Relaxed structures: P42/mnm SnO2(100) on P-3m1 HfS2(0001)

4 cells of SnO2(100) on 5 of HfS2(0001), with [001] along [1-100]; the film is strained by −1.9% and −4.5% in the plane and +4.2% along its normal. The learned potential PET-MAD placed the film on the substrate, for up to three pairs of terminations. DFT then relaxed up to 6 Å on each side of the interface, with the rest of the substrate held and the rest of the film rigid, and the same atoms of each slab alone.

The interface (20 Hf, 64 O, 40 S and 32 Sn atoms), relaxed in r2SCAN+rVV10:
156
Lattice="0 6.287 0 -9.0746 -3.1435 0 0 0 56" pbc="T T F"
S -7.261 -2.104 6.761
S -5.446 1.04 6.761
S -1.817 1.04 6.761
S -3.631 4.183 6.761
S -0.002 4.183 6.761
Hf -7.265 -0.014 8.197
Hf -3.635 -0.014 8.197
Hf -5.45 3.13 8.197
Hf -1.82 3.13 8.197
Hf -0.005 6.273 8.197
S -5.448 -1.055 9.632
S -7.263 2.088 9.632
S -3.633 2.088 9.632
S -0.003 2.088 9.632
S -1.818 5.232 9.632
S -7.26 -2.096 12.643
S -5.445 1.048 12.643
S -1.815 1.048 12.643
S -3.63 4.191 12.643
S 0 4.191 12.643
Hf -7.26 0 14.079
Hf -3.63 0 14.079
Hf 0 0 14.079
Hf -5.445 3.144 14.079
Hf -1.815 3.143 14.079
S -5.445 -1.048 15.514
S -7.26 2.096 15.514
S -3.63 2.096 15.514
S 0 2.096 15.514
S -1.815 5.239 15.514
S -7.26 -2.096 18.528
S -5.445 1.048 18.528
S -1.815 1.048 18.528
S -3.63 4.191 18.528
S 0 4.191 18.528
Hf -7.26 0 19.964
Hf -3.63 0 19.964
Hf 0 0 19.964
Hf -5.445 3.144 19.964
Hf -1.815 3.143 19.964
S -5.445 -1.048 21.4
S -7.26 2.096 21.4
S -3.63 2.096 21.4
S 0 2.096 21.4
S -1.815 5.239 21.4
S -7.24 -2.095 24.4
S -9.058 1.014 24.408
S -5.433 1.019 24.409
S -1.803 1.039 24.399
S -3.613 4.177 24.406
Hf -3.611 -0.016 25.846
Hf -9.055 3.124 25.818
Hf -5.429 3.12 25.831
Hf -7.247 -0.018 25.867
Hf -1.803 3.122 25.852
S -7.25 2.09 27.249
S -9.065 -1.076 27.306
S -5.417 -1.072 27.298
S -3.626 2.078 27.281
S -1.785 5.227 27.257
O -6.974 0.511 29.861
O -2.434 0.514 29.861
O -2.437 3.649 29.863
O -6.977 3.651 29.863
Sn -6.29 -1.063 30.865
Sn -6.293 2.081 30.875
Sn -1.75 2.081 30.873
Sn -1.757 5.225 30.869
O -5.159 0.509 31.691
O -0.621 0.507 31.691
O -5.16 3.652 31.691
O -0.62 3.655 31.69
O -7.489 -1.062 32.499
O -7.488 2.081 32.504
O -2.949 2.081 32.504
O -2.952 5.225 32.5
Sn -3.962 0.509 33.35
Sn -3.962 3.653 33.35
Sn -8.499 -2.634 33.35
Sn -8.499 0.509 33.35
O -4.924 -1.063 34.241
O -4.925 2.081 34.24
O -0.387 2.081 34.241
O -0.387 5.224 34.242
O -7.191 0.508 34.922
O -2.654 0.508 34.922
O -7.191 3.652 34.922
O -2.654 3.652 34.922
Sn -6.239 -1.063 35.818
Sn -6.239 2.08 35.818
Sn -1.702 2.08 35.818
Sn -1.702 5.224 35.818
O -5.332 0.513 36.762
O -0.795 0.513 36.762
O -5.332 3.656 36.762
O -0.795 3.656 36.762
O -7.602 -1.059 37.35
O -3.065 -1.059 37.35
O -7.602 2.085 37.35
O -3.065 2.085 37.35
Sn -8.508 -2.635 38.293
Sn -8.508 0.509 38.293
Sn -3.971 0.509 38.293
Sn -3.971 3.652 38.293
O -4.881 -1.067 39.234
O -4.881 2.076 39.234
O -0.344 2.076 39.234
O -0.344 5.22 39.234
O -7.148 0.504 39.827
O -2.611 0.504 39.827
O -7.148 3.647 39.827
O -2.611 3.647 39.827
Sn -6.239 -1.063 40.768
Sn -6.239 2.08 40.768
Sn -1.702 2.08 40.768
Sn -1.702 5.224 40.768
O -5.332 0.513 41.712
O -0.795 0.513 41.712
O -5.332 3.656 41.712
O -0.795 3.656 41.712
O -7.602 -1.059 42.3
O -3.065 -1.059 42.3
O -7.602 2.085 42.3
O -3.065 2.085 42.3
Sn -8.508 -2.635 43.243
Sn -8.508 0.509 43.243
Sn -3.971 0.509 43.243
Sn -3.971 3.652 43.243
O -4.918 -1.063 44.141
O -4.918 2.08 44.141
O -0.381 2.08 44.141
O -0.381 5.224 44.141
O -7.188 0.508 44.818
O -2.651 0.508 44.818
O -7.188 3.652 44.818
O -2.651 3.651 44.818
Sn -6.229 -1.064 45.712
Sn -6.229 2.08 45.712
Sn -1.692 2.08 45.712
Sn -1.692 5.223 45.712
O -5.223 0.509 46.565
O -0.686 0.509 46.565
O -5.223 3.652 46.565
O -0.686 3.652 46.565
O -7.433 -1.064 47.364
O -7.433 2.08 47.364
O -2.896 2.08 47.364
O -2.896 5.223 47.364
Sn -8.556 -2.635 48.198
Sn -8.556 0.508 48.198
Sn -4.018 0.508 48.198
Sn -4.018 3.652 48.198
O -4.664 -1.064 49.228
O -4.664 2.08 49.228
O -0.126 2.08 49.228
O -0.126 5.223 49.228

The strained slab of P42/mnm SnO2(100) alone (64 O and 32 Sn atoms), relaxed in r2SCAN+rVV10:
96
Lattice="0 6.287 0 -9.0746 -3.1435 0 0 0 33.6" pbc="T T F"
O -6.949 0.507 7.107
O -2.412 0.507 7.107
O -6.949 3.65 7.107
O -2.412 3.65 7.107
Sn -6.299 -1.065 8.135
Sn -6.299 2.078 8.135
Sn -1.762 2.078 8.135
Sn -1.762 5.222 8.135
O -5.171 0.507 8.969
O -0.634 0.507 8.969
O -5.171 3.65 8.969
O -0.634 3.65 8.969
O -7.499 -1.065 9.765
O -7.499 2.078 9.765
O -2.962 2.078 9.765
O -2.962 5.222 9.765
Sn -8.507 -2.637 10.619
Sn -8.507 0.507 10.619
Sn -3.97 0.507 10.619
Sn -3.97 3.65 10.619
O -4.927 -1.065 11.517
O -4.927 2.079 11.517
O -0.389 2.079 11.517
O -0.389 5.222 11.517
O -7.197 0.506 12.189
O -2.659 0.506 12.189
O -7.196 3.65 12.19
O -2.659 3.65 12.19
Sn -6.247 -1.066 13.088
Sn -6.247 2.078 13.088
Sn -1.71 2.078 13.088
Sn -1.71 5.221 13.088
O -5.34 0.511 14.031
O -0.803 0.511 14.031
O -5.34 3.654 14.031
O -0.803 3.654 14.031
O -7.61 -1.061 14.62
O -3.073 -1.061 14.62
O -7.61 2.083 14.62
O -3.073 2.083 14.62
Sn -8.516 -2.637 15.563
Sn -8.516 0.506 15.563
Sn -3.979 0.507 15.563
Sn -3.979 3.65 15.563
O -4.889 -1.07 16.504
O -4.889 2.074 16.504
O -0.351 2.074 16.504
O -0.351 5.218 16.504
O -7.156 0.502 17.097
O -2.618 0.502 17.097
O -7.156 3.645 17.097
O -2.618 3.645 17.097
Sn -6.247 -1.066 18.038
Sn -6.247 2.078 18.038
Sn -1.71 2.078 18.038
Sn -1.71 5.221 18.038
O -5.34 0.511 18.981
O -0.803 0.511 18.981
O -5.34 3.654 18.981
O -0.803 3.654 18.981
O -7.61 -1.061 19.57
O -3.073 -1.061 19.57
O -7.61 2.083 19.57
O -3.073 2.083 19.57
Sn -8.516 -2.637 20.513
Sn -8.516 0.506 20.513
Sn -3.979 0.507 20.513
Sn -3.979 3.65 20.513
O -4.926 -1.065 21.41
O -4.926 2.078 21.41
O -0.389 2.078 21.41
O -0.389 5.222 21.41
O -7.196 0.506 22.088
O -2.658 0.506 22.088
O -7.196 3.649 22.088
O -2.658 3.649 22.088
Sn -6.237 -1.066 22.982
Sn -6.237 2.077 22.982
Sn -1.7 2.077 22.982
Sn -1.7 5.221 22.982
O -5.231 0.507 23.834
O -0.694 0.506 23.834
O -5.231 3.65 23.834
O -0.694 3.65 23.834
O -7.441 -1.066 24.633
O -7.441 2.078 24.633
O -2.904 2.078 24.633
O -2.904 5.221 24.633
Sn -8.563 -2.638 25.468
Sn -8.563 0.506 25.468
Sn -4.026 0.506 25.468
Sn -4.026 3.65 25.468
O -4.672 -1.066 26.498
O -4.672 2.078 26.498
O -0.134 2.078 26.498
O -0.134 5.221 26.498
